Relaxed structures from a DFT study of Al on Ga's site at the threading screw (c-type) dislocation in GaN (P63mc)

They can include metastable forms and reference structures, such as a clean host or a free molecule. Learned potentials proposed many of the starting structures, and made any amorphous part.

The host after the guest has left (336 Ga and 336 N atoms), relaxed in r2SCAN:
672
Lattice="17.5781 -19.2567 2.5678 20.6375 19.2567 -2.5087 0 0 10.3674" pbc="T T T"
N 15.38 13.301 -1.39
N 16.966 10.536 -1.338
N 23.313 10.563 -1.304
N 24.896 13.328 -1.293
N 20.139 10.553 -1.243
N 18.545 13.314 -1.188
N 21.721 13.325 -1.161
N 23.291 16.093 -0.991
Ga 13.75 8.699 -0.916
Ga 26.522 8.728 -0.889
N 20.115 16.085 -0.947
Ga 15.346 11.453 -0.799
Ga 15.344 5.95 -0.658
Ga 24.921 5.987 -0.677
Ga 16.941 8.703 -0.683
Ga 23.329 8.728 -0.668
Ga 24.926 11.476 -0.733
Ga 20.135 8.718 -0.597
Ga 18.536 11.461 -0.618
Ga 21.731 11.471 -0.597
Ga 16.933 14.21 -0.572
Ga 18.541 5.964 -0.508
Ga 21.732 5.979 -0.511
Ga 20.127 14.213 -0.46
Ga 23.321 14.222 -0.51
N 4.248 3.241 -0.252
Ga 16.953 3.213 -0.326
Ga 20.142 3.226 -0.276
Ga 23.323 3.245 -0.342
Ga 18.515 16.957 -0.239
Ga 21.703 16.965 -0.225
Ga 12.197 0.462 0.02
Ga 15.384 0.467 -0.008
Ga 18.567 0.471 0.006
Ga 21.737 0.484 0.017
Ga 24.879 0.517 -0.004
N 32.808 3.208 0.001
N 7.495 3.23 0.058
N 9.263 0.388 0.234
Ga 2.632 2.288 0.231
Ga 23.384 -2.262 0.386
Ga 5.828 2.287 0.352
Ga 34.458 2.259 0.383
N 28.251 -3.168 0.49
Ga 13.825 -2.284 0.481
N 9.052 5.951 0.502
N 31.229 5.962 0.472
Ga 26.564 -2.236 0.622
Ga 31.253 2.236 0.644
N 29.581 3.205 0.642
N 10.62 8.705 0.696
N 29.656 8.729 0.733
Ga 24.981 -5.015 0.787
N 8.948 -3.146 0.774
N 10.739 3.214 0.807
Ga 32.869 5.013 0.848
N 7.43 -5.926 0.917
Ga 12.244 -5.024 0.906
Ga 10.634 -2.244 0.937
Ga 9.05 2.385 0.872
Ga 7.394 5.032 0.872
N 28.065 5.962 0.928
N 12.222 5.945 0.972
N 13.793 8.698 1.04
Ga 10.65 -7.771 1.139
Ga 26.569 -7.781 1.082
N 31.379 -3.165 1.149
Ga 8.986 7.78 1.15
N 26.486 8.73 1.066
Ga 28.152 -4.998 1.19
N 15.391 11.442 1.154
N 24.9 11.496 1.222
N 5.813 -3.164 1.314
N 26.495 3.174 1.34
Ga 29.713 5.016 1.31
N 15.372 5.921 1.299
N 24.903 5.956 1.278
N 16.964 8.688 1.271
N 23.314 8.721 1.287
N 18.553 11.466 1.336
Ga 29.74 -7.789 1.447
Ga 9.063 -4.985 1.361
N 13.8 3.137 1.438
Ga 10.583 5.024 1.39
N 18.552 5.934 1.447
N 21.73 5.948 1.443
N 20.138 8.708 1.356
N 21.726 11.481 1.356
N 16.976 14.227 1.382
N 23.309 14.253 1.445
Ga 7.478 -7.771 1.496
N 34.517 -3.169 1.52
Ga 29.735 -2.203 1.538
Ga 12.163 7.787 1.537
Ga 28.115 7.8 1.543
N 20.138 14.237 1.494
N 16.972 3.166 1.631
N 23.332 3.184 1.615
Ga 13.756 10.537 1.647
Ga 31.327 -5.034 1.685
N 7.162 -0.371 1.662
N 28.247 0.359 1.723
N 20.153 3.18 1.68
Ga 26.523 10.565 1.714
N 18.547 16.994 1.714
N 21.713 17.002 1.729
Ga 5.876 -5.031 1.783
N 4.163 -0.39 1.805
Ga 28.127 2.295 1.841
Ga 26.53 5.055 1.814
Ga 15.347 7.783 1.84
Ga 24.931 7.81 1.847
Ga 15.37 13.256 1.841
Ga 7.396 -2.253 1.887
N 1.022 -0.409 1.853
N 32.874 -0.374 1.871
N 36.065 -0.411 1.922
N 15.414 0.395 1.948
Ga 13.751 5.028 1.868
Ga 16.951 10.527 1.893
Ga 23.334 10.56 1.926
Ga 24.929 13.318 1.935
N 12.251 0.29 1.975
N 18.589 0.418 1.962
N 21.774 0.426 1.974
N 24.977 0.415 1.96
Ga 18.544 7.791 1.997
Ga 21.738 7.806 2.001
Ga 20.14 10.548 1.988
Ga 18.542 13.288 2.041
N 29.537 -0.282 2.053
Ga 12.23 2.219 2.054
Ga 16.949 5.042 2.098
Ga 23.337 5.06 2.084
Ga 21.733 13.302 2.068
N 18.61 -16.023 2.25
Ga 4.248 -2.279 2.187
Ga 32.901 -2.293 2.153
N 2.619 2.352 2.187
Ga 20.145 5.052 2.163
Ga 23.322 16.057 2.236
N 15.396 -16.031 2.304
N 17.017 -2.337 2.278
N 20.209 -2.326 2.263
N 23.414 -2.321 2.346
Ga 8.805 0.343 2.308
Ga 15.38 2.288 2.317
Ga 24.939 2.315 2.285
N 34.443 2.341 2.343
N 5.805 2.38 2.301
Ga 20.127 16.042 2.281
N 13.837 -2.362 2.433
Ga 18.563 2.3 2.398
Ga 21.751 2.31 2.398
N 17 -13.291 2.501
N 20.212 -13.284 2.509
N 18.614 -5.071 2.485
N 21.813 -5.062 2.535
N 18.608 -10.549 2.605
N 17.01 -7.814 2.629
N 20.213 -7.806 2.617
N 15.419 -5.081 2.583
N 26.648 -2.337 2.601
Ga 2.6 0.462 2.588
Ga 5.716 0.474 2.583
N 31.231 2.421 2.635
N 13.788 -13.295 2.652
N 23.425 -13.288 2.69
N 15.402 -10.555 2.682
N 21.816 -10.545 2.683
N 25.012 -5.048 2.742
Ga 17.006 -0.453 2.7
Ga 20.183 -0.445 2.704
Ga 23.372 -0.431 2.734
Ga 34.479 0.44 2.689
Ga 31.362 0.543 2.69
Ga 37.654 0.452 2.667
Ga 17.015 -16.975 2.801
N 13.812 -7.817 2.793
N 23.415 -7.799 2.756
Ga 13.845 -0.46 2.752
Ga 26.578 -0.425 2.758
N 8.964 2.27 2.827
N 7.423 5.061 2.826
N 32.847 5.076 2.804
N 12.199 -10.54 2.908
N 25.017 -10.549 2.917
N 12.232 -5.092 2.859
N 10.679 -2.422 2.897
N 26.603 -7.796 3.038
Ga 18.617 -3.201 2.978
Ga 21.804 -3.189 3.016
Ga 4.202 3.213 2.975
Ga 15.416 -14.23 3.123
Ga 18.607 -14.222 3.058
Ga 21.793 -14.22 3.146
N 10.609 -7.773 3.096
N 28.203 -5.06 3.149
Ga 15.444 -3.211 3.066
Ga 10.717 -0.535 3.106
N 9.032 7.768 3.108
Ga 17.016 -11.473 3.235
Ga 20.202 -11.465 3.239
Ga 17.028 -5.962 3.203
Ga 20.21 -5.951 3.182
Ga 25.003 -3.165 3.193
Ga 32.873 3.196 3.223
Ga 15.43 -8.722 3.34
Ga 18.614 -8.713 3.256
Ga 21.798 -8.706 3.323
Ga 23.392 -5.941 3.312
N 9.01 -4.992 3.322
Ga 7.378 3.18 3.27
N 29.633 5.032 3.271
Ga 13.827 -11.474 3.385
Ga 23.385 -11.467 3.402
N 29.786 -7.798 3.404
Ga 13.853 -5.976 3.382
Ga 12.302 -3.241 3.363
N 10.627 4.972 3.352
Ga 24.976 -8.71 3.539
N 7.434 -7.756 3.454
N 29.932 -2.482 3.482
N 12.205 7.753 3.495
N 28.068 7.795 3.5
Ga 12.239 -8.707 3.568
Ga 26.559 -5.949 3.609
N 31.417 -5.087 3.634
N 13.791 10.53 3.603
Ga 10.65 -11.471 3.678
Ga 10.655 -5.935 3.724
N 5.845 -4.981 3.741
Ga 28.194 -3.232 3.714
Ga 8.98 5.926 3.726
Ga 31.29 5.943 3.698
N 26.488 10.564 3.67
N 7.429 -2.172 3.846
N 27.955 2.253 3.796
N 13.796 4.986 3.826
N 26.462 5.043 3.769
N 15.377 7.764 3.795
N 24.896 7.803 3.801
N 16.966 10.536 3.846
N 15.38 13.302 3.794
Ga 9.064 -8.697 3.899
Ga 28.151 -8.713 3.87
Ga 29.628 3.211 3.879
Ga 10.573 8.7 3.923
N 20.139 10.553 3.941
N 23.313 10.563 3.88
N 24.896 13.328 3.891
Ga 29.75 -5.968 4.036
Ga 9.079 -3.166 3.979
N 12.242 2.177 3.999
Ga 10.566 3.138 4
N 23.305 5.04 4.037
N 18.553 7.78 3.95
N 21.725 7.796 3.954
Ga 29.703 8.718 3.96
N 18.545 13.314 3.995
N 21.721 13.325 4.023
Ga 7.478 -5.931 4.144
N 32.986 -2.266 4.102
N 4.254 -2.233 4.143
Ga 29.726 -0.703 4.127
N 16.967 5.012 4.052
N 20.14 5.028 4.116
N 24.872 2.284 4.236
Ga 12.154 5.932 4.199
Ga 28.107 5.971 4.157
N 20.114 16.085 4.237
N 23.291 16.093 4.193
N 15.383 2.247 4.271
Ga 13.75 8.699 4.268
Ga 26.522 8.728 4.295
Ga 31.391 -3.306 4.4
N 18.559 2.265 4.352
N 21.727 2.276 4.351
Ga 15.346 11.453 4.385
Ga 5.896 -3.176 4.539
N 2.643 0.502 4.541
N 5.848 0.535 4.516
Ga 15.344 5.95 4.526
Ga 24.921 5.987 4.506
Ga 16.941 8.703 4.501
Ga 23.329 8.728 4.516
Ga 24.926 11.476 4.451
N 31.306 0.409 4.645
N 34.492 0.481 4.643
N 37.671 0.491 4.621
Ga 26.504 3.255 4.567
Ga 20.135 8.718 4.586
Ga 18.536 11.461 4.566
Ga 21.731 11.471 4.586
Ga 16.933 14.21 4.612
Ga 34.522 -3.229 4.746
N 13.777 -0.509 4.708
N 16.978 -0.491 4.655
N 20.159 -0.482 4.658
N 23.315 -0.477 4.686
N 26.401 -0.477 4.718
Ga 13.743 3.2 4.661
Ga 18.541 5.964 4.676
Ga 21.732 5.979 4.672
Ga 20.127 14.213 4.724
Ga 23.321 14.222 4.674
N 17.005 -16.917 4.758
Ga 23.323 3.245 4.842
N 18.601 -3.227 4.934
Ga 7.506 -0.403 4.901
Ga 28.009 0.51 4.926
N 4.248 3.241 4.932
Ga 16.953 3.213 4.858
Ga 20.143 3.226 4.908
Ga 18.515 16.957 4.944
N 18.604 -14.175 5.013
N 15.394 -3.233 5.023
N 21.808 -3.221 4.973
Ga 4.257 -0.449 5.038
Ga 21.703 16.965 4.959
N 15.404 -14.182 5.079
N 21.802 -14.166 5.099
N 20.214 -5.963 5.137
Ga 1.055 -0.461 5.082
Ga 32.891 -0.505 5.082
Ga 36.084 -0.475 5.148
N 10.465 -0.406 5.087
N 17.006 -11.443 5.189
N 20.21 -11.438 5.192
N 18.611 -8.703 5.209
N 17.007 -5.968 5.157
N 25.02 -3.215 5.154
Ga 12.197 0.461 5.204
Ga 15.384 0.467 5.176
Ga 18.567 0.471 5.19
Ga 21.737 0.484 5.201
Ga 24.879 0.517 5.18
N 7.495 3.23 5.242
N 32.808 3.208 5.185
N 13.804 -11.445 5.34
N 15.405 -8.706 5.294
N 21.817 -8.703 5.277
N 13.797 -5.964 5.339
N 23.422 -5.961 5.269
N 12.168 -3.207 5.327
N 23.412 -11.447 5.356
N 9.263 0.388 5.418
Ga 2.632 2.288 5.414
Ga 15.415 -16.061 5.53
Ga 18.601 -16.05 5.477
N 12.199 -8.703 5.525
N 25.018 -8.715 5.496
Ga 17.008 -2.284 5.507
Ga 20.196 -2.278 5.491
Ga 5.828 2.287 5.536
N 10.607 -11.465 5.636
N 26.622 -5.955 5.568
Ga 23.384 -2.262 5.57
Ga 34.457 2.259 5.566
Ga 17.011 -13.303 5.73
Ga 20.194 -13.295 5.738
N 10.591 -5.936 5.684
Ga 18.612 -5.035 5.714
N 28.251 -3.168 5.674
Ga 13.825 -2.284 5.665
N 9.052 5.951 5.686
N 31.229 5.962 5.656
Ga 18.608 -10.545 5.835
N 28.199 -8.726 5.828
Ga 20.205 -7.787 5.846
Ga 15.427 -5.039 5.813
Ga 21.799 -5.028 5.764
Ga 26.564 -2.236 5.806
Ga 31.253 2.236 5.828
N 29.581 3.204 5.825
Ga 13.831 -13.304 5.878
Ga 23.377 -13.301 5.917
Ga 15.423 -10.549 5.912
Ga 21.794 -10.542 5.912
N 9.02 -8.701 5.856
Ga 17.019 -7.792 5.859
N 10.62 8.705 5.88
N 29.656 8.729 5.917
Ga 13.833 -7.793 6.023
Ga 23.392 -7.784 5.985
N 29.792 -5.952 5.993
Ga 24.981 -5.015 5.97
N 8.948 -3.146 5.958
N 10.739 3.214 5.991
Ga 32.87 5.013 6.031
Ga 24.98 -10.552 6.144
Ga 12.238 -10.547 6.135
N 7.43 -5.926 6.101
Ga 12.244 -5.024 6.09
Ga 10.634 -2.244 6.12
Ga 9.05 2.385 6.055
Ga 7.394 5.032 6.056
N 28.065 5.962 6.112
N 12.222 5.945 6.156
N 13.793 8.698 6.223
Ga 10.65 -7.771 6.323
Ga 26.569 -7.781 6.266
N 31.379 -3.165 6.333
Ga 8.986 7.78 6.333
N 26.486 8.73 6.25
N 15.391 11.442 6.338
Ga 28.151 -4.998 6.374
N 24.9 11.496 6.406
Ga 9.063 -4.985 6.545
N 5.813 -3.164 6.498
N 26.495 3.174 6.524
Ga 29.713 5.016 6.494
N 15.372 5.921 6.483
N 24.903 5.955 6.461
N 16.964 8.688 6.455
N 20.138 8.708 6.54
N 23.314 8.721 6.47
N 18.553 11.465 6.519
N 21.726 11.481 6.54
Ga 29.74 -7.789 6.631
N 13.8 3.137 6.622
Ga 10.583 5.024 6.574
N 18.552 5.934 6.631
N 21.73 5.948 6.627
N 16.976 14.227 6.566
N 23.309 14.253 6.628
Ga 7.478 -7.771 6.68
N 34.517 -3.169 6.703
Ga 29.735 -2.203 6.723
Ga 12.163 7.787 6.721
Ga 28.115 7.8 6.726
N 20.138 14.237 6.678
N 7.162 -0.371 6.846
N 16.972 3.166 6.815
N 23.332 3.184 6.799
Ga 13.756 10.537 6.831
Ga 31.327 -5.034 6.869
N 28.248 0.358 6.906
N 20.153 3.18 6.864
Ga 26.523 10.565 6.898
N 18.547 16.994 6.898
N 21.713 17.002 6.913
Ga 5.876 -5.031 6.967
N 1.021 -0.409 7.037
N 4.163 -0.39 6.989
Ga 28.126 2.294 7.025
Ga 26.53 5.055 6.998
Ga 15.347 7.783 7.023
Ga 24.931 7.81 7.03
Ga 15.37 13.256 7.025
Ga 7.396 -2.253 7.071
N 32.873 -0.374 7.054
N 36.064 -0.411 7.106
N 15.414 0.395 7.132
N 18.589 0.418 7.146
N 24.977 0.415 7.144
Ga 13.751 5.028 7.052
Ga 16.951 10.527 7.076
Ga 23.334 10.56 7.109
Ga 24.929 13.318 7.119
N 29.537 -0.282 7.236
N 12.251 0.29 7.159
N 21.775 0.426 7.158
Ga 12.23 2.219 7.238
Ga 18.544 7.791 7.181
Ga 21.738 7.805 7.184
Ga 20.14 10.548 7.171
Ga 18.542 13.288 7.225
Ga 32.901 -2.293 7.337
Ga 16.949 5.042 7.281
Ga 20.145 5.052 7.347
Ga 23.337 5.06 7.268
Ga 21.733 13.302 7.252
N 18.609 -16.023 7.433
Ga 4.248 -2.279 7.37
N 20.209 -2.326 7.447
N 2.619 2.352 7.37
Ga 23.322 16.057 7.419
N 15.396 -16.031 7.488
N 17.017 -2.337 7.462
N 23.414 -2.321 7.529
Ga 8.805 0.343 7.492
Ga 15.38 2.288 7.501
Ga 24.939 2.315 7.468
N 34.443 2.341 7.526
N 5.805 2.38 7.485
Ga 20.127 16.042 7.464
N 13.837 -2.362 7.616
Ga 18.563 2.3 7.581
Ga 21.751 2.31 7.581
N 17 -13.291 7.685
N 20.212 -13.284 7.693
N 18.614 -5.071 7.669
N 21.813 -5.062 7.719
N 13.788 -13.295 7.836
N 18.608 -10.549 7.789
N 17.01 -7.814 7.813
N 20.213 -7.806 7.8
N 15.419 -5.081 7.767
N 26.648 -2.338 7.785
Ga 2.6 0.462 7.772
Ga 5.716 0.474 7.767
N 31.231 2.422 7.819
N 23.425 -13.288 7.874
N 15.402 -10.555 7.866
N 21.816 -10.545 7.867
N 23.415 -7.799 7.94
N 25.012 -5.048 7.926
Ga 13.845 -0.46 7.936
Ga 17.006 -0.453 7.884
Ga 20.183 -0.445 7.888
Ga 23.372 -0.431 7.917
Ga 26.579 -0.425 7.941
Ga 34.479 0.441 7.873
Ga 31.362 0.543 7.874
Ga 37.653 0.452 7.85
Ga 17.015 -16.975 7.984
N 13.812 -7.817 7.977
N 12.232 -5.092 8.042
N 8.964 2.27 8.011
N 7.423 5.061 8.009
N 32.847 5.076 7.987
N 12.199 -10.541 8.091
N 25.017 -10.549 8.1
N 10.679 -2.422 8.08
Ga 18.607 -14.222 8.242
N 26.603 -7.796 8.222
Ga 15.444 -3.211 8.25
Ga 18.617 -3.201 8.162
Ga 21.804 -3.189 8.2
Ga 4.202 3.213 8.158
Ga 15.416 -14.23 8.307
Ga 21.793 -14.22 8.329
N 10.609 -7.773 8.28
N 28.203 -5.06 8.333
Ga 10.717 -0.535 8.289
N 9.032 7.768 8.292
Ga 17.016 -11.473 8.419
Ga 20.202 -11.465 8.422
Ga 18.614 -8.713 8.439
Ga 17.028 -5.962 8.387
Ga 20.21 -5.951 8.366
Ga 25.003 -3.165 8.376
Ga 32.873 3.196 8.407
Ga 15.43 -8.722 8.524
Ga 21.798 -8.706 8.507
Ga 23.392 -5.941 8.496
N 9.01 -4.992 8.506
Ga 12.302 -3.241 8.546
Ga 7.377 3.18 8.454
N 10.627 4.972 8.536
N 29.632 5.032 8.454
Ga 13.827 -11.474 8.569
Ga 23.385 -11.467 8.586
N 7.434 -7.756 8.637
N 29.786 -7.798 8.588
Ga 13.853 -5.976 8.566
Ga 24.976 -8.71 8.722
N 29.933 -2.482 8.666
N 12.205 7.753 8.679
N 28.068 7.795 8.683
Ga 12.239 -8.707 8.752
Ga 26.559 -5.949 8.792
N 31.417 -5.087 8.818
N 13.791 10.53 8.787
Ga 10.65 -11.471 8.862
Ga 10.655 -5.935 8.908
N 5.845 -4.981 8.925
Ga 28.194 -3.232 8.897
Ga 8.98 5.926 8.91
Ga 31.289 5.943 8.881
N 26.488 10.564 8.853
N 7.429 -2.172 9.03
N 27.955 2.253 8.979
N 13.796 4.986 9.01
N 26.462 5.043 8.953
N 15.377 7.764 8.979
N 24.896 7.803 8.985
Ga 9.064 -8.697 9.083
Ga 28.151 -8.713 9.054
Ga 29.628 3.21 9.062
N 18.553 7.78 9.134
N 21.725 7.796 9.137
Ga 10.573 8.7 9.107
Ga 29.703 8.718 9.144
Ga 29.75 -5.968 9.219
Ga 9.079 -3.166 9.163
N 12.242 2.177 9.182
Ga 10.566 3.138 9.184
N 16.967 5.012 9.236
N 23.305 5.04 9.221
Ga 7.478 -5.931 9.328
N 32.986 -2.266 9.285
N 4.254 -2.233 9.326
Ga 29.727 -0.703 9.311
N 20.14 5.028 9.3
Ga 28.107 5.971 9.341
N 24.872 2.284 9.419
Ga 12.154 5.932 9.383
N 15.383 2.247 9.455
N 18.559 2.265 9.536
N 21.727 2.276 9.535
Ga 31.392 -3.306 9.584
Ga 5.896 -3.176 9.723
N 2.643 0.502 9.725
N 5.848 0.535 9.699
N 16.978 -0.491 9.839
N 20.159 -0.482 9.842
N 31.307 0.41 9.83
N 34.493 0.481 9.827
N 37.671 0.491 9.804
Ga 13.743 3.2 9.844
Ga 26.504 3.255 9.751
N 17.005 -16.917 9.941
Ga 34.522 -3.229 9.93
N 13.777 -0.509 9.892
N 23.315 -0.477 9.87
N 26.401 -0.477 9.901
N 18.601 -3.227 10.117
Ga 7.506 -0.403 10.084
Ga 28.009 0.51 10.111
N 18.604 -14.175 10.196
N 15.394 -3.233 10.206
N 21.808 -3.221 10.157
Ga 4.257 -0.449 10.222
N 15.404 -14.182 10.263
N 21.802 -14.166 10.283
N 17.007 -5.968 10.341
N 20.214 -5.963 10.321
N 25.02 -3.215 10.337
Ga 1.055 -0.461 10.265
Ga 32.891 -0.504 10.266
Ga 36.084 -0.475 10.331
N 10.465 -0.406 10.27
N 17.006 -11.443 10.373
N 20.21 -11.438 10.376
N 18.611 -8.703 10.393
N 13.804 -11.445 10.524
N 23.412 -11.447 10.54
N 15.405 -8.706 10.478
N 21.817 -8.703 10.461
N 13.797 -5.964 10.522
N 23.422 -5.961 10.453
N 12.168 -3.207 10.51
Ga 15.415 -16.061 10.714
Ga 18.601 -16.05 10.661
N 12.199 -8.703 10.708
N 25.018 -8.715 10.679
Ga 17.008 -2.284 10.691
Ga 20.196 -2.278 10.674
N 10.607 -11.465 10.819
N 26.622 -5.955 10.752
Ga 17.011 -13.303 10.913
Ga 20.194 -13.295 10.922
N 10.591 -5.936 10.868
Ga 18.612 -5.035 10.898
Ga 21.799 -5.028 10.948
Ga 18.608 -10.545 11.019
N 9.02 -8.701 11.039
N 28.199 -8.726 11.012
Ga 17.019 -7.792 11.043
Ga 20.205 -7.787 11.03
Ga 15.427 -5.039 10.997
Ga 13.831 -13.304 11.062
Ga 23.377 -13.301 11.1
Ga 15.423 -10.549 11.096
Ga 21.794 -10.542 11.096
Ga 13.833 -7.793 11.207
Ga 23.392 -7.784 11.169
N 29.793 -5.952 11.176
Ga 24.98 -10.552 11.328
Ga 12.238 -10.547 11.318
